Relaxed structures: F-43m BeTe(110) on Fd-3m C(110)

3 cells of BeTe(110) on 8 of C(110), with [1-1-2] along [001]; the film is strained by +2.9% and +2.9% in the plane and −1.1% along its normal. The learned potential PET-MAD placed the film on the substrate, for up to three pairs of terminations. DFT then relaxed up to 6 Å on each side of the interface, with the rest of the substrate held and the rest of the film rigid, and the same atoms of each slab alone.

The interface (30 Be, 176 C, 16 H and 30 Te atoms), relaxed in r2SCAN+rVV10:
252
Lattice="0 7.1176 0 -10.0658 0 0 0 0 46.08" pbc="T T F"
H -7.551 1.197 6.625
H -5.034 1.197 6.625
H -2.518 1.197 6.625
H -0.001 1.197 6.625
H -8.808 3.25 6.625
H -6.292 3.25 6.625
H -3.775 3.25 6.625
H -1.259 3.25 6.625
H -7.551 4.755 6.625
H -5.034 4.755 6.625
H -2.518 4.755 6.625
H -0.001 4.755 6.625
H -8.808 6.809 6.625
H -6.292 6.809 6.625
H -3.775 6.809 6.625
H -1.259 6.809 6.625
C -7.55 1.797 7.536
C -5.033 1.797 7.536
C -2.517 1.797 7.536
C 0 1.797 7.536
C -8.808 2.65 7.536
C -6.291 2.65 7.536
C -3.775 2.65 7.536
C -1.258 2.65 7.536
C -7.55 5.356 7.536
C -5.033 5.356 7.536
C -2.517 5.356 7.536
C 0 5.356 7.536
C -8.808 6.209 7.536
C -6.291 6.209 7.536
C -3.775 6.209 7.536
C -1.258 6.209 7.536
C -8.808 0.003 8.765
C -6.292 0.003 8.765
C -3.775 0.003 8.765
C -1.259 0.003 8.765
C -7.55 0.886 8.765
C -5.033 0.886 8.765
C -2.517 0.886 8.765
C 0 0.886 8.765
C -8.808 3.561 8.765
C -6.292 3.561 8.765
C -3.775 3.561 8.765
C -1.259 3.561 8.765
C -7.55 4.444 8.765
C -5.033 4.444 8.765
C -2.517 4.444 8.765
C 0 4.444 8.765
C -7.549 1.778 10.021
C -5.033 1.778 10.021
C -2.516 1.778 10.021
C 0 1.778 10.021
C -8.808 2.669 10.021
C -6.292 2.669 10.021
C -3.775 2.669 10.021
C -1.259 2.669 10.021
C -7.549 5.337 10.021
C -5.033 5.337 10.021
C -2.516 5.337 10.021
C 0 5.337 10.021
C -8.808 6.228 10.021
C -6.292 6.228 10.021
C -3.775 6.228 10.021
C -1.259 6.228 10.021
C -8.808 0 11.275
C -6.291 0 11.275
C -3.775 0 11.275
C -1.258 0 11.275
C -7.549 0.89 11.275
C -5.033 0.89 11.275
C -2.517 0.89 11.275
C 0 0.89 11.275
C -8.808 3.559 11.275
C -6.291 3.559 11.275
C -3.775 3.559 11.275
C -1.258 3.559 11.275
C -7.549 4.449 11.275
C -5.033 4.449 11.275
C -2.517 4.449 11.275
C 0 4.449 11.275
C -7.549 1.779 12.533
C -5.033 1.779 12.533
C -2.517 1.779 12.533
C 0 1.779 12.533
C -8.808 2.669 12.533
C -6.291 2.669 12.533
C -3.775 2.669 12.533
C -1.258 2.669 12.533
C -7.549 5.338 12.533
C -5.033 5.338 12.533
C -2.517 5.338 12.533
C 0 5.338 12.533
C -8.808 6.228 12.533
C -6.291 6.228 12.533
C -3.775 6.228 12.533
C -1.258 6.228 12.533
C -8.808 0 13.792
C -6.291 0 13.792
C -3.775 0 13.792
C -1.258 0 13.792
C -7.549 0.89 13.792
C -5.033 0.89 13.792
C -2.517 0.89 13.792
C 0 0.89 13.792
C -8.808 3.559 13.792
C -6.291 3.559 13.792
C -3.775 3.559 13.792
C -1.258 3.559 13.792
C -7.549 4.449 13.792
C -5.033 4.449 13.792
C -2.517 4.449 13.792
C 0 4.449 13.792
C -7.549 1.779 15.05
C -5.033 1.779 15.05
C -2.517 1.779 15.05
C 0 1.779 15.05
C -8.808 2.669 15.05
C -6.291 2.669 15.05
C -3.775 2.669 15.05
C -1.258 2.669 15.05
C -7.549 5.338 15.05
C -5.033 5.338 15.05
C -2.517 5.338 15.05
C 0 5.338 15.05
C -8.808 6.228 15.05
C -6.291 6.228 15.05
C -3.775 6.228 15.05
C -1.258 6.228 15.05
C -8.808 0 16.308
C -6.291 0 16.308
C -3.775 0 16.308
C -1.258 0 16.308
C -7.549 0.89 16.308
C -5.033 0.89 16.308
C -2.517 0.89 16.308
C 0 0.89 16.308
C -8.808 3.559 16.308
C -6.291 3.559 16.308
C -3.775 3.559 16.308
C -1.258 3.559 16.308
C -7.549 4.449 16.308
C -5.033 4.449 16.308
C -2.517 4.449 16.308
C 0 4.449 16.308
C -7.546 1.791 17.568
C -5.032 1.774 17.581
C -2.516 1.771 17.566
C -0.004 1.778 17.562
C -8.811 2.674 17.561
C -6.292 2.67 17.568
C -3.781 2.656 17.563
C -1.252 2.659 17.566
C -5.03 5.342 17.578
C -2.515 5.328 17.559
C -0.002 5.347 17.567
C -7.549 5.358 17.563
C -8.809 6.244 17.559
C -6.288 6.228 17.567
C -3.774 6.222 17.575
C -1.257 6.223 17.568
C -8.804 0.043 18.787
C -2.515 0.849 18.826
C -7.552 0.933 18.843
C -0.006 0.9 18.832
C -3.77 3.547 18.813
C -1.253 3.541 18.828
C -8.819 3.589 18.813
C -6.3 3.565 18.835
C -7.56 4.445 18.827
C -5.038 4.424 18.809
C -2.509 4.409 18.788
C -0.005 4.455 18.842
C -1.252 7.098 18.843
C -6.296 0.046 18.88
C -5.025 0.879 18.883
C -3.766 7.094 18.864
C -2.509 1.801 20.013
C -8.823 2.666 20.018
C -7.579 5.467 19.986
C -6.282 6.114 19.959
C -10.053 1.791 20.113
C -7.576 1.833 20.142
C -5.035 1.857 20.078
C -1.263 2.613 20.11
C -6.296 2.711 20.121
C -3.747 2.676 20.093
C -2.506 5.205 20.06
C -10.024 5.437 20.062
C -3.731 6.117 20.076
C -1.298 6.128 20.095
C -8.801 6.327 20.056
C -5.056 5.356 20.17
Be -8.812 0.694 21.052
Be -2.482 3.696 21.069
Be -5.427 3.893 21.242
Te -2.475 0.145 21.655
Te -8.972 4.153 21.662
Te -5.105 1.387 22.24
Te -8.876 0.589 23.574
Te -2.066 3.12 23.587
Te -5.537 5.08 23.625
Be -6.475 0.249 23.777
Be -9.698 2.909 23.757
Be -3.136 5.238 23.936
Te -5.519 1.673 25.629
Be -3.037 1.801 25.566
Be -6.353 4.01 25.633
Te -8.837 4.154 25.637
Be -9.718 6.494 25.564
Te -2.15 6.591 25.629
Be -6.371 0.543 27.57
Te -8.875 0.56 27.569
Be -9.726 2.915 27.57
Te -2.165 2.933 27.569
Te -5.52 5.305 27.569
Be -3.016 5.288 27.57
Te -5.52 1.747 29.543
Be -3.016 1.729 29.544
Te -8.875 4.119 29.543
Be -6.371 4.102 29.544
Be -9.726 6.474 29.544
Te -2.165 6.492 29.543
Be -6.371 0.543 31.517
Te -8.875 0.56 31.517
Be -9.726 2.915 31.517
Te -2.165 2.933 31.517
Te -5.52 5.305 31.517
Be -3.016 5.288 31.517
Te -5.52 1.747 33.491
Be -3.016 1.729 33.491
Te -8.875 4.119 33.491
Be -6.371 4.102 33.491
Be -9.726 6.474 33.491
Te -2.165 6.492 33.491
Be -6.38 0.537 35.444
Be -9.735 2.91 35.444
Be -3.025 5.282 35.444
Te -8.883 0.554 35.456
Te -2.173 2.926 35.456
Te -5.528 5.299 35.456
Te -5.518 1.761 37.419
Te -8.873 4.134 37.419
Te -2.162 6.506 37.419
Be -3.016 1.742 37.473
Be -6.372 4.115 37.473
Be -9.727 6.487 37.473
Be -6.61 0.213 38.885
Be -9.965 2.585 38.885
Be -3.255 4.958 38.885
Te -8.922 0.501 39.491
Te -2.212 2.873 39.491
Te -5.567 5.246 39.491

The strained slab of F-43m BeTe(110) alone (30 Be and 30 Te atoms), relaxed in r2SCAN+rVV10:
60
Lattice="0 7.1176 0 -10.0658 0 0 0 0 32" pbc="T T F"
Te -5.69 1.709 7.039
Te -9.046 4.08 7.041
Te -2.335 6.452 7.04
Be -3.376 1.42 7.646
Be -6.732 3.795 7.647
Be -0.021 6.165 7.646
Te -8.993 0.595 9.109
Be -6.493 0.577 9.058
Be -9.85 2.948 9.059
Te -2.285 2.965 9.111
Te -5.639 5.342 9.11
Be -3.139 5.319 9.058
Be -3.144 1.746 11.087
Te -5.647 1.763 11.072
Te -9.004 4.137 11.072
Be -6.5 4.119 11.085
Be -9.855 6.493 11.085
Te -2.293 6.507 11.071
Te -8.996 0.582 13.039
Be -6.492 0.565 13.04
Be -9.847 2.938 13.04
Te -2.286 2.955 13.039
Te -5.641 5.327 13.039
Be -3.137 5.31 13.04
Te -5.641 1.769 15.013
Be -3.137 1.751 15.014
Te -8.996 4.141 15.013
Be -6.492 4.124 15.014
Be -9.847 6.496 15.014
Te -2.286 6.514 15.013
Te -8.996 0.582 16.987
Be -6.492 0.565 16.987
Be -9.847 2.938 16.987
Te -2.286 2.955 16.987
Te -5.641 5.327 16.987
Be -3.137 5.31 16.987
Te -5.641 1.769 18.96
Be -3.137 1.751 18.961
Te -8.996 4.141 18.96
Be -6.492 4.124 18.961
Be -9.847 6.496 18.961
Te -2.286 6.514 18.96
Te -9.004 0.576 20.926
Be -6.501 0.559 20.914
Be -9.856 2.932 20.914
Te -2.294 2.948 20.926
Te -5.649 5.321 20.926
Be -3.145 5.304 20.914
Te -5.638 1.783 22.889
Be -3.137 1.764 22.943
Be -6.492 4.137 22.943
Te -8.994 4.156 22.889
Be -9.848 6.509 22.943
Te -2.283 6.528 22.889
Be -6.731 0.235 24.355
Be -0.02 2.607 24.355
Be -3.375 4.98 24.355
Te -9.043 0.523 24.961
Te -2.333 2.895 24.961
Te -5.688 5.268 24.961
